Relaxed structures: Mn15VB16

A second V atom was put on Mn sites at different distances from the first, in V-doped MnB. All runs used one cell of 32 atoms, in which the atoms and the lattice relaxed.

Mn15VB16 (P1), spin-polarized, relaxed in r2SCAN:
32
Lattice="-5.9334 -0.0003 0.0001 0.0003 5.9129 0 1.4835 1.4783 -7.6904" pbc="T T T"
Mn -2.967 1.482 -6.892
Mn 0.001 1.465 -6.887
Mn -2.966 4.43 -6.891
Mn 0 4.449 -6.885
B -4.445 2.957 -6.292
B -1.488 2.956 -6.293
B -4.438 5.912 -6.297
B -1.495 5.913 -6.298
B -4.433 1.472 -5.263
B -1.5 1.471 -5.262
B -4.433 4.441 -5.261
B -1.5 4.441 -5.263
Mn 0 5.912 -4.667
Mn -2.966 2.957 -4.642
V 0 2.956 -4.647
Mn -2.967 5.913 -4.643
Mn -4.451 1.482 -3.033
Mn -1.482 1.481 -3.029
Mn -4.45 4.431 -3.029
Mn -1.482 4.432 -3.035
B 0.001 5.912 -2.453
B -2.966 2.957 -2.44
B 0.001 2.958 -2.388
B -2.967 5.912 -2.438
B -4.444 2.953 -1.388
B -1.488 2.957 -1.388
B -4.45 5.915 -1.401
B -1.483 5.912 -1.401
Mn -2.962 1.477 -0.81
Mn -0.005 1.474 -0.807
Mn -2.962 4.436 -0.813
Mn -0.004 4.439 -0.81

Mn15VB16 (P1), spin-polarized, relaxed in PBEsol:
32
Lattice="-5.8514 0.0001 -0.0001 -0.0001 5.8134 0 1.4626 1.4533 -7.5654" pbc="T T T"
Mn -2.925 1.447 -6.765
Mn -2.926 4.366 -6.762
Mn -0.001 1.457 -6.745
Mn -0.001 4.356 -6.742
B -4.374 2.906 -6.213
B -1.478 2.907 -6.215
B -4.39 5.814 -6.207
B -1.462 5.813 -6.209
B -4.363 1.44 -5.169
B -1.488 1.44 -5.17
B -4.363 4.373 -5.17
B -1.488 4.373 -5.17
Mn -2.924 2.904 -4.612
V -0.001 2.905 -4.553
Mn -2.925 5.815 -4.585
Mn 0 5.816 -4.606
Mn -4.395 1.472 -2.966
Mn -1.457 1.471 -2.966
Mn -4.395 4.341 -2.969
Mn -1.457 4.342 -2.965
B -2.925 2.907 -2.408
B -2.926 5.813 -2.415
B -0.001 5.813 -2.425
B -0.001 2.907 -2.334
B -4.391 5.818 -1.381
B -1.46 5.812 -1.375
B -4.378 2.902 -1.348
B -1.473 2.908 -1.341
Mn -2.922 1.444 -0.822
Mn -0.004 1.442 -0.814
Mn -2.932 4.37 -0.817
Mn 0.006 4.372 -0.809

Mn7VB8 (C2), close pair, spin-polarized, relaxed in r2SCAN:
{"group": "C2", "cell": {"a": 8.37, "b": 8.382, "c": 8.009, "beta": 105.18}, "sites": [["B", "4c", 0.0773, 0.0007, 0.3144], ["B", "4c", 0.0793, 0.4999, 0.3106], ["B", "4c", 0.0795, 0.3737, 0.8191], ["B", "4c", 0.0803, 0.8758, 0.8189], ["B", "4c", 0.1701, 0.1256, 0.1817], ["B", "4c", 0.1703, 0.2479, 0.6853], ["B", "4c", 0.171, 0.6244, 0.1801], ["B", "4c", 0.1718, 0.7523, 0.6841], ["Mn", "4c", 0.0978, 0.6264, 0.8952], ["Mn", "4c", 0.0987, 0.125, 0.8959], ["Mn", "4c", 0.0988, 0.7505, 0.3933], ["Mn", "4c", 0.0992, 0.2497, 0.3956], ["Mn", "4c", 0.1499, 0.8733, 0.1048], ["Mn", "4c", 0.1513, 0.0003, 0.6047], ["Mn", "4c", 0.1514, 0.3746, 0.1032], ["V", "4c", 0.1496, 0.4998, 0.6037]]}

Mn7VB8 (C2), close pair, spin-polarized, relaxed in PBEsol:
{"group": "C2", "cell": {"a": 8.249, "b": 8.25, "c": 7.871, "beta": 105.09}, "sites": [["B", "4c", 0.0759, 0.5008, 0.8162], ["B", "4c", 0.0792, 0.9993, 0.8082], ["B", "4c", 0.0802, 0.3747, 0.3204], ["B", "4c", 0.0802, 0.8725, 0.3226], ["B", "4c", 0.1684, 0.6269, 0.6795], ["B", "4c", 0.1695, 0.1259, 0.6767], ["B", "4c", 0.1699, 0.7467, 0.184], ["B", "4c", 0.1715, 0.2535, 0.1827], ["Mn", "4c", 0.0973, 0.7507, 0.8904], ["Mn", "4c", 0.0985, 0.2488, 0.8909], ["Mn", "4c", 0.0986, 0.6233, 0.3935], ["Mn", "4c", 0.0995, 0.125, 0.3917], ["Mn", "4c", 0.1524, 0.8754, 0.6059], ["Mn", "4c", 0.1524, 0.3757, 0.6081], ["Mn", "4c", 0.1537, 0.501, 0.1068], ["V", "4c", 0.1505, 0.9998, 0.1018]]}

Mn7VB8 (P-1), middle pair, spin-polarized, relaxed in r2SCAN:
{"group": "P-1", "cell": {"a": 5.903, "b": 5.943, "c": 8.008, "alpha": 79.29, "beta": 79.52, "gamma": 90.0}, "sites": [["B", "2i", 0.0151, 0.1414, 0.9375], ["B", "2i", 0.0168, 0.6414, 0.9315], ["B", "2i", 0.1429, 0.5158, 0.4339], ["B", "2i", 0.143, 0.0175, 0.4339], ["B", "2i", 0.3596, 0.4849, 0.5664], ["B", "2i", 0.3596, 0.9818, 0.5662], ["B", "2i", 0.4826, 0.858, 0.0685], ["B", "2i", 0.4834, 0.3583, 0.0666], ["Mn", "2i", 0.089, 0.7134, 0.6467], ["Mn", "2i", 0.2142, 0.5887, 0.1439], ["Mn", "2i", 0.2146, 0.0893, 0.1441], ["Mn", "2i", 0.2853, 0.4116, 0.856], ["Mn", "2i", 0.2859, 0.9104, 0.8553], ["Mn", "2i", 0.4114, 0.7866, 0.3541], ["Mn", "2i", 0.4135, 0.2866, 0.3529], ["V", "2i", 0.0891, 0.2133, 0.6463]]}

Mn7VB8 (P-1), middle pair, spin-polarized, relaxed in PBEsol:
{"group": "P-1", "cell": {"a": 5.791, "b": 5.862, "c": 7.881, "alpha": 100.69, "beta": 100.64, "gamma": 90.0}, "sites": [["B", "2i", 0.0169, 0.1426, 0.0683], ["B", "2i", 0.0177, 0.6418, 0.0688], ["B", "2i", 0.1399, 0.0122, 0.5681], ["B", "2i", 0.1399, 0.5218, 0.568], ["B", "2i", 0.3548, 0.9841, 0.4309], ["B", "2i", 0.355, 0.4814, 0.4312], ["B", "2i", 0.482, 0.8591, 0.9283], ["B", "2i", 0.4854, 0.3575, 0.9392], ["Mn", "2i", 0.0872, 0.7144, 0.3567], ["Mn", "2i", 0.09, 0.214, 0.3567], ["Mn", "2i", 0.2154, 0.5874, 0.857], ["Mn", "2i", 0.2157, 0.0913, 0.8582], ["Mn", "2i", 0.2869, 0.9095, 0.1413], ["Mn", "2i", 0.2877, 0.4114, 0.1427], ["Mn", "2i", 0.4112, 0.7851, 0.639], ["V", "2i", 0.4104, 0.287, 0.6495]]}

Mn7VB8 (Cc), far pair, spin-polarized, relaxed in r2SCAN:
{"group": "Cc", "cell": {"a": 8.373, "b": 8.372, "c": 8.011, "beta": 105.12}, "sites": [["B", "4a", 0.0162, 0.0638, 0.3195], ["B", "4a", 0.0174, 0.4378, 0.8174], ["B", "4a", 0.1068, 0.1883, 0.1843], ["B", "4a", 0.1104, 0.314, 0.6832], ["B", "4a", 0.2662, 0.1882, 0.8116], ["B", "4a", 0.2663, 0.3129, 0.3168], ["B", "4a", 0.3576, 0.44, 0.1847], ["B", "4a", 0.3594, 0.0637, 0.683], ["Mn", "4a", 0.0362, 0.3134, 0.3955], ["Mn", "4a", 0.0372, 0.1861, 0.8955], ["Mn", "4a", 0.0883, 0.4372, 0.1035], ["Mn", "4a", 0.0891, 0.0619, 0.6065], ["Mn", "4a", 0.285, 0.0618, 0.3952], ["Mn", "4a", 0.2857, 0.4373, 0.8962], ["Mn", "4a", 0.339, 0.3125, 0.603], ["V", "4a", 0.3391, 0.1881, 0.1041]]}

Mn7VB8 (Cc), far pair, spin-polarized, relaxed in PBEsol:
{"group": "Cc", "cell": {"a": 8.245, "b": 8.245, "c": 7.877, "beta": 105.14}, "sites": [["B", "4a", 0.018, 0.0625, 0.3216], ["B", "4a", 0.0187, 0.4386, 0.8209], ["B", "4a", 0.105, 0.1886, 0.1839], ["B", "4a", 0.1104, 0.3146, 0.6811], ["B", "4a", 0.2651, 0.1874, 0.8104], ["B", "4a", 0.2664, 0.3137, 0.3208], ["B", "4a", 0.3577, 0.4409, 0.1847], ["B", "4a", 0.3595, 0.0651, 0.6804], ["Mn", "4a", 0.0339, 0.3126, 0.3937], ["Mn", "4a", 0.0374, 0.1885, 0.8916], ["Mn", "4a", 0.0886, 0.0617, 0.6082], ["Mn", "4a", 0.09, 0.4375, 0.1099], ["Mn", "4a", 0.2858, 0.4355, 0.8942], ["Mn", "4a", 0.2862, 0.0609, 0.3911], ["Mn", "4a", 0.3395, 0.313, 0.6057], ["V", "4a", 0.3376, 0.1881, 0.1019]]}
